Relaxed structures: Pnma LaGaO3(100) on Pnma LaCrO3(100)

1 cell of LaGaO3(100) on 1 of LaCrO3(100), with [001] along [001]; the film is strained by +0.0% and −0.4% in the plane and +0.2% along its normal. The learned potential PET-MAD placed the film on the substrate, for up to three pairs of terminations. DFT then relaxed up to 6 Å on each side of the interface, with the rest of the substrate held and the rest of the film rigid, and the same atoms of each slab alone.

The interface (14 Cr, 14 Ga, 28 La and 84 O atoms), relaxed in r2SCAN+rVV10:
140
Lattice="5.5128 0 0 0 7.74 0 0 0 51.2" pbc="T T F"
O 3.784 0.079 6.768
O 3.779 3.79 6.766
O 0.411 1.936 7.603
La 2.916 5.806 7.625
Cr 5.374 0.075 7.804
La 2.815 1.937 7.832
Cr 5.372 3.796 7.803
O 5.368 5.802 7.786
O 1.535 4.082 8.884
O 1.533 7.529 8.881
O 4.346 0.261 9.397
O 4.344 3.605 9.397
La 0.088 5.804 10.332
Cr 2.759 0.011 10.489
O 2.404 1.934 10.485
Cr 2.759 3.859 10.49
O 3.11 5.805 10.466
La 0 1.935 10.679
O 1.263 4.156 11.744
O 1.264 7.452 11.744
O 4.004 0.288 12.027
O 4.004 3.582 12.027
O 0.384 1.935 13.22
La 2.73 5.805 13.152
Cr 0 0 13.263
Cr 0 3.87 13.263
O 5.129 5.805 13.306
La 2.783 1.935 13.374
O 1.509 4.158 14.499
O 1.509 7.452 14.499
O 4.266 0.288 14.762
O 4.266 3.582 14.762
La 0.026 5.805 15.887
Cr 2.756 0 15.998
O 2.372 1.935 15.955
Cr 2.756 3.87 15.998
O 3.14 5.805 16.041
La 5.486 1.935 16.109
O 1.247 4.158 17.234
O 1.247 7.452 17.234
O 4.004 0.288 17.497
O 4.004 3.582 17.497
La 2.73 5.805 18.622
Cr 0 0 18.733
O 0.384 1.935 18.69
Cr 0 3.87 18.733
La 2.783 1.935 18.844
O 5.129 5.805 18.776
O 1.504 4.15 19.977
O 1.504 7.46 19.977
O 4.265 0.28 20.231
O 4.264 3.59 20.231
O 2.388 1.935 21.434
La 0.027 5.805 21.364
Cr 2.759 -0.001 21.471
Cr 2.759 3.871 21.471
O 3.129 5.805 21.514
La 5.489 1.935 21.578
O 1.258 4.147 22.717
O 1.257 7.464 22.716
O 4.01 0.278 22.964
O 4.011 3.593 22.963
La 2.73 5.805 24.102
Cr 5.512 0 24.204
O 0.37 1.936 24.172
Cr 5.512 3.871 24.204
La 2.782 1.935 24.308
O 5.142 5.806 24.251
O 1.501 4.153 25.458
O 1.503 7.459 25.456
O 4.256 0.283 25.706
O 4.253 3.59 25.704
La 0.027 5.807 26.836
O 2.382 1.937 26.908
Ga 2.755 0.003 26.953
La 5.485 1.938 27.045
Ga 2.754 3.871 26.953
O 3.127 5.807 26.989
O 1.254 4.152 28.195
O 1.253 7.462 28.194
O 4.01 0.282 28.448
O 4.011 3.592 28.447
La 2.728 5.807 29.582
Ga 0 0.005 29.692
O 0.371 1.938 29.65
Ga 0 3.87 29.692
O 5.138 5.808 29.734
La 2.78 1.937 29.8
O 1.507 4.153 30.93
O 1.508 7.462 30.929
O 4.263 0.278 31.201
O 4.262 3.596 31.199
La 0.019 5.808 32.313
Ga 2.751 0.003 32.435
O 2.383 1.937 32.383
Ga 2.752 3.872 32.434
O 3.12 5.808 32.486
La 5.484 1.938 32.556
O 1.227 4.138 33.659
O 1.224 7.478 33.66
O 3.98 0.268 33.963
O 3.983 3.607 33.96
O 0.364 1.938 35.136
La 2.728 5.808 35.065
Ga 5.508 0.002 35.186
Ga 5.508 3.873 35.187
O 5.139 5.807 35.237
La 2.775 1.938 35.308
O 1.521 4.138 36.411
O 1.522 7.477 36.412
O 4.28 0.266 36.715
O 4.277 3.609 36.713
La 0.019 5.808 37.817
Ga 2.751 0.003 37.939
O 2.383 1.937 37.888
Ga 2.752 3.872 37.939
O 3.12 5.808 37.99
La 5.484 1.938 38.06
O 1.227 4.138 39.164
O 1.224 7.478 39.164
O 3.999 0.287 39.468
O 4.002 3.587 39.467
La 2.744 5.808 40.519
O 0.336 1.938 40.742
Ga 5.501 3.884 40.713
O 5.149 5.807 40.71
Ga 5.501 7.732 40.713
La 2.83 1.938 40.87
O 1.578 4.138 41.8
O 1.576 7.474 41.8
O 4.278 0.213 42.323
O 4.277 3.662 42.325
O 2.593 1.935 43.411
Ga 2.601 3.949 43.395
La 0.044 5.81 43.368
Ga 2.599 7.668 43.396
La 0.142 1.939 43.578
O 3.154 5.809 43.6
O 1.013 3.951 44.432
O 1.01 7.663 44.433

The strained slab of Pnma LaGaO3(100) alone (14 Ga, 14 La and 42 O atoms), relaxed in r2SCAN+rVV10:
70
Lattice="5.5128 0 0 0 7.74 0 0 0 32" pbc="T T F"
O 4.49 0.081 6.772
O 4.49 3.793 6.772
O 2.369 1.936 7.612
La 5.395 5.807 7.591
Ga 2.906 0.071 7.798
La 5.475 1.936 7.825
Ga 2.905 3.802 7.797
O 2.9 5.807 7.767
O 1.224 4.077 8.847
O 1.224 7.536 8.848
O 3.924 0.26 9.4
O 3.924 3.614 9.4
La 2.687 5.806 10.319
O 5.176 5.807 10.442
Ga 0.001 0.01 10.482
O 0.351 1.937 10.47
Ga 0.001 3.864 10.482
La 2.752 1.937 10.67
O 1.521 4.149 11.693
O 1.521 7.464 11.694
O 4.3 0.252 12.053
O 4.3 3.622 12.052
La 0.019 5.807 13.12
Ga 2.751 0.002 13.242
O 2.384 1.937 13.191
Ga 2.753 3.872 13.242
O 3.121 5.807 13.294
La 5.485 1.937 13.364
O 1.227 4.137 14.467
O 1.224 7.478 14.467
O 3.98 0.267 14.77
O 3.983 3.607 14.768
O 0.364 1.937 15.944
La 2.728 5.807 15.873
Ga 5.509 0.002 15.993
Ga 5.508 3.872 15.995
O 5.14 5.807 16.044
La 2.776 1.937 16.116
O 1.522 4.137 17.219
O 1.523 7.477 17.219
O 4.28 0.266 17.523
O 4.278 3.608 17.52
La 0.019 5.807 18.625
Ga 2.751 0.002 18.746
O 2.384 1.937 18.695
Ga 2.753 3.872 18.746
O 3.121 5.807 18.798
La 5.485 1.937 18.868
O 1.227 4.137 19.971
O 1.224 7.478 19.971
O 4 0.286 20.276
O 4.002 3.586 20.274
La 2.745 5.807 21.326
O 0.337 1.937 21.549
Ga 5.502 3.884 21.52
O 5.149 5.807 21.517
Ga 5.501 7.732 21.52
La 2.831 1.937 21.678
O 1.578 4.137 22.607
O 1.576 7.474 22.607
O 4.279 0.213 23.13
O 4.277 3.662 23.132
O 2.594 1.935 24.218
Ga 2.601 3.949 24.203
La 0.044 5.809 24.175
Ga 2.6 7.668 24.203
La 0.142 1.938 24.386
O 3.154 5.808 24.407
O 1.014 3.951 25.239
O 1.01 7.662 25.24

The interface (14 Cr, 14 Ga, 28 La and 84 O atoms), relaxed in r2SCAN+rVV10:
140
Lattice="5.5128 0 0 0 7.74 0 0 0 51.2" pbc="T T F"
O 1.984 0.02 6.721
O 3.777 3.854 6.765
Cr 0.359 0.042 7.707
O 0.194 1.935 7.709
O 5.299 5.967 7.673
La 2.791 2.012 7.8
Cr 5.338 3.875 7.785
La 2.885 5.902 7.753
O 1.504 4.112 8.747
O 4.057 0.247 9.092
O 1.262 7.555 9.329
O 4.347 3.708 9.411
La 0.024 5.82 10.423
Cr 2.74 0.041 10.519
O 2.385 1.991 10.452
Cr 2.768 3.875 10.53
O 3.068 5.811 10.509
La 5.477 1.873 10.561
O 1.236 4.157 11.712
O 1.303 7.46 11.862
O 4.004 0.288 12.023
O 4.004 3.582 12.023
La 2.73 5.805 13.148
O 0.384 1.935 13.216
Cr 0 0 13.259
Cr 0 3.87 13.259
O 5.129 5.805 13.302
La 2.783 1.935 13.37
O 1.509 4.158 14.495
O 1.509 7.452 14.495
O 4.266 0.288 14.758
O 4.266 3.582 14.758
La 0.026 5.805 15.883
Cr 2.756 0 15.994
O 2.372 1.935 15.951
Cr 2.756 3.87 15.994
O 3.14 5.805 16.037
La 5.486 1.935 16.105
O 1.247 4.158 17.23
O 1.247 7.452 17.23
O 4.004 0.288 17.493
O 4.004 3.582 17.493
La 2.73 5.805 18.618
Cr 0 0 18.729
O 0.384 1.935 18.686
Cr 0 3.87 18.729
La 2.783 1.935 18.84
O 5.129 5.805 18.771
O 1.504 4.15 19.972
O 1.503 7.46 19.973
O 4.264 0.28 20.226
O 4.265 3.589 20.227
O 2.389 1.934 21.432
La 0.028 5.803 21.359
Cr 2.759 3.87 21.467
O 3.13 5.804 21.508
Cr 2.759 7.738 21.467
La 5.49 1.933 21.574
O 1.259 4.148 22.712
O 1.259 7.46 22.713
O 4.012 0.275 22.959
O 4.012 3.593 22.959
La 2.732 5.805 24.098
O 0.372 1.934 24.165
Cr 0.002 3.869 24.2
Cr 0.001 7.738 24.2
La 2.785 1.935 24.304
O 5.144 5.804 24.251
O 1.505 4.148 25.453
O 1.504 7.46 25.454
O 4.257 0.283 25.7
O 4.257 3.584 25.701
La 0.032 5.803 26.834
Ga 2.76 0 26.95
O 2.388 1.934 26.908
Ga 2.76 3.868 26.95
La 5.491 1.933 27.04
O 3.133 5.804 26.981
O 1.262 4.15 28.192
O 1.263 7.456 28.193
O 4.02 0.277 28.442
O 4.019 3.59 28.443
O 0.38 1.933 29.645
La 2.737 5.803 29.579
Ga 0.009 0.001 29.688
Ga 0.008 3.865 29.688
O 5.147 5.803 29.732
La 2.789 1.933 29.794
O 1.516 4.149 30.925
O 1.516 7.458 30.926
O 4.271 0.275 31.194
O 4.271 3.592 31.196
La 0.027 5.803 32.309
O 2.392 1.933 32.379
Ga 2.759 3.868 32.431
Ga 2.761 7.738 32.43
O 3.129 5.803 32.482
La 5.493 1.933 32.552
O 1.232 4.133 33.656
O 1.235 7.473 33.655
O 3.991 0.263 33.956
O 3.988 3.603 33.959
O 0.372 1.933 35.132
La 2.736 5.803 35.061
Ga 0.004 3.868 35.182
O 5.148 5.803 35.233
Ga 0.003 7.738 35.183
La 2.784 1.933 35.304
O 1.531 4.133 36.408
O 1.53 7.473 36.407
O 4.286 0.262 36.709
O 4.288 3.604 36.711
La 0.027 5.803 37.813
O 2.392 1.933 37.884
Ga 2.759 3.868 37.935
Ga 2.761 7.738 37.935
O 3.129 5.803 37.986
La 5.493 1.933 38.056
O 1.232 4.133 39.16
O 1.235 7.473 39.16
O 4.051 0.279 39.341
O 3.981 3.582 39.493
La 2.722 5.869 40.63
O 0.305 1.929 40.697
Ga 0.008 3.864 40.664
O 5.143 5.747 40.733
Ga 5.493 7.697 40.674
La 2.776 1.914 40.776
O 1.591 4.036 41.781
O 4.017 0.174 41.869
O 1.3 7.49 42.091
O 4.259 3.633 42.456
La 0.13 1.839 43.441
Ga 2.584 3.869 43.41
La 0.04 5.73 43.392
O 2.543 1.767 43.522
O 2.947 5.809 43.493
Ga 3.123 7.697 43.496
O 1.024 3.884 44.428
O 4.749 7.719 44.477

The strained slab of Pnma LaGaO3(100) alone (14 Ga, 14 La and 42 O atoms), relaxed in r2SCAN+rVV10:
70
Lattice="5.5128 0 0 0 7.74 0 0 0 32" pbc="T T F"
O 0.922 0.011 6.731
O 4.548 3.87 6.772
La 0.038 2.018 7.747
O 2.584 1.992 7.714
O 2.975 5.907 7.722
La 5.47 5.899 7.721
Ga 2.522 0.056 7.75
Ga 2.977 3.903 7.797
O 1.25 4.094 8.781
O 4.265 0.227 8.912
O 3.924 3.726 9.442
O 1.568 7.618 9.353
O 0.335 1.98 10.446
La 2.773 5.846 10.444
Ga 0.03 0.044 10.478
La 2.772 1.921 10.54
Ga 0.021 3.884 10.492
O 5.235 5.828 10.453
O 1.574 4.138 11.66
O 4.144 0.246 11.844
O 1.381 7.467 11.881
O 4.348 3.644 12.078
La 0.029 5.804 13.115
Ga 2.762 -0.001 13.236
O 2.393 1.935 13.185
Ga 2.761 3.869 13.237
O 3.13 5.804 13.288
La 5.494 1.934 13.358
O 1.234 4.134 14.461
O 1.236 7.474 14.461
O 3.993 0.264 14.762
O 3.99 3.604 14.765
O 0.374 1.934 15.938
La 2.738 5.804 15.867
Ga 0.005 3.869 15.988
O 5.149 5.804 16.039
Ga 0.005 7.739 15.989
La 2.785 1.934 16.11
O 1.532 4.134 17.213
O 1.531 7.474 17.213
O 4.287 0.263 17.515
O 4.29 3.605 17.517
La 0.029 5.804 18.619
Ga 2.762 -0.001 18.74
O 2.393 1.935 18.689
Ga 2.761 3.869 18.741
O 3.13 5.804 18.792
La 5.494 1.934 18.862
O 1.234 4.134 19.966
O 1.236 7.474 19.965
O 4.053 0.28 20.147
O 3.982 3.583 20.299
La 2.724 5.87 21.436
O 0.306 1.93 21.503
Ga 0.01 3.865 21.47
O 5.144 5.748 21.538
Ga 5.494 7.698 21.48
La 2.778 1.915 21.582
O 1.592 4.037 22.587
O 4.018 0.175 22.675
O 1.301 7.491 22.896
O 4.261 3.634 23.262
La 0.131 1.84 24.247
Ga 2.586 3.87 24.215
La 0.041 5.731 24.198
O 2.545 1.768 24.328
O 2.948 5.81 24.299
Ga 3.124 7.698 24.302
O 1.026 3.886 25.234
O 4.75 7.72 25.283

The interface (14 Cr, 14 Ga, 28 La and 84 O atoms), relaxed in r2SCAN+rVV10:
140
Lattice="5.5128 0 0 0 7.74 0 0 0 51.2" pbc="T T F"
O 1.984 0.02 6.754
O 3.777 3.854 6.798
Cr 0.359 0.042 7.74
O 0.194 1.935 7.742
O 5.299 5.967 7.706
La 2.791 2.012 7.833
Cr 5.338 3.875 7.818
La 2.885 5.902 7.786
O 1.504 4.112 8.78
O 4.057 0.247 9.125
O 4.347 3.708 9.444
O 1.262 7.555 9.362
O 2.385 1.991 10.485
La 0.024 5.82 10.456
O 3.068 5.811 10.541
Cr 2.74 0.041 10.552
La 5.477 1.873 10.594
Cr 2.768 3.875 10.562
O 1.236 4.157 11.745
O 1.303 7.46 11.895
O 4.004 0.288 12.056
O 4.004 3.582 12.056
O 0.384 1.935 13.249
La 2.73 5.805 13.18
Cr 0 0 13.291
Cr 0 3.87 13.291
O 5.129 5.805 13.334
La 2.783 1.935 13.403
O 1.509 4.158 14.527
O 1.509 7.452 14.527
O 4.266 0.288 14.791
O 4.266 3.582 14.791
La 0.026 5.805 15.915
Cr 2.756 0 16.026
O 2.372 1.935 15.984
Cr 2.756 3.87 16.026
La 5.486 1.935 16.138
O 3.14 5.805 16.069
O 1.247 4.158 17.262
O 1.247 7.452 17.262
O 4.004 0.288 17.526
O 4.004 3.582 17.526
O 0.384 1.935 18.719
La 2.73 5.805 18.65
Cr 0 0 18.762
Cr 0 3.87 18.762
O 5.129 5.805 18.804
La 2.783 1.935 18.873
O 1.481 4.152 20.03
O 1.478 7.457 20.033
O 4.243 0.289 20.228
O 4.246 3.581 20.231
La 0.038 5.805 21.427
O 2.39 1.935 21.479
Cr 2.772 3.879 21.497
O 3.149 5.804 21.529
Cr 2.774 7.73 21.497
La 5.494 1.935 21.573
O 1.329 4.159 22.808
O 1.336 7.448 22.814
O 4.084 0.287 22.916
O 4.078 3.582 22.922
O 0.376 1.933 24.221
Cr 5.502 3.877 24.227
La 2.726 5.803 24.203
Cr 5.502 7.728 24.227
La 2.785 1.933 24.257
O 5.127 5.803 24.255
O 4.136 0.299 25.598
O 4.143 3.566 25.604
O 1.389 4.155 25.6
O 1.383 7.448 25.606
La 5.493 1.931 26.937
O 3.155 5.801 26.949
O 2.387 1.931 26.979
Ga 2.775 3.881 26.973
La 0.039 5.801 26.979
Ga 2.774 7.721 26.973
O 4.2 0.285 28.281
O 4.195 3.576 28.286
O 1.436 4.156 28.391
O 1.441 7.446 28.395
La 2.788 1.93 29.63
O 0.381 1.931 29.727
Ga 5.507 3.88 29.708
O 5.13 5.801 29.68
Ga 5.507 7.721 29.708
La 2.733 5.8 29.779
O 4.031 0.286 30.972
O 4.033 3.574 30.974
O 1.28 4.142 31.184
O 1.279 7.459 31.185
La 5.502 1.93 32.326
Ga 2.77 3.866 32.448
O 3.137 5.8 32.397
Ga 2.768 7.735 32.447
O 2.4 1.931 32.499
La 0.036 5.801 32.569
O 4.294 0.26 33.673
O 4.297 3.601 33.673
O 1.541 4.13 33.976
O 1.538 7.47 33.973
La 2.792 1.93 35.078
O 5.157 5.801 35.149
O 0.381 1.93 35.25
Ga 0.012 3.865 35.199
Ga 0.013 7.736 35.2
La 2.745 5.801 35.321
O 3.999 0.261 36.425
O 3.998 3.6 36.425
O 1.241 4.129 36.728
O 1.244 7.471 36.726
La 5.502 1.93 37.83
O 3.137 5.8 37.901
O 2.4 1.931 38.003
Ga 2.77 3.866 37.952
Ga 2.768 7.735 37.952
La 0.036 5.801 38.073
O 4.294 0.26 39.177
O 4.297 3.601 39.177
O 1.521 4.15 39.481
O 1.519 7.45 39.48
La 2.776 1.931 40.532
Ga 0.019 0.007 40.726
O 0.372 1.93 40.723
Ga 0.02 3.855 40.726
O 5.184 5.801 40.755
La 2.69 5.8 40.883
O 3.943 0.261 41.813
O 3.945 3.597 41.813
O 1.242 4.076 42.336
O 1.244 7.525 42.338
Ga 2.92 0.072 43.408
La 5.477 1.932 43.381
Ga 2.921 3.791 43.409
O 2.927 5.798 43.423
O 2.367 1.931 43.613
La 5.379 5.802 43.591
O 4.507 0.074 44.445
O 4.511 3.786 44.446
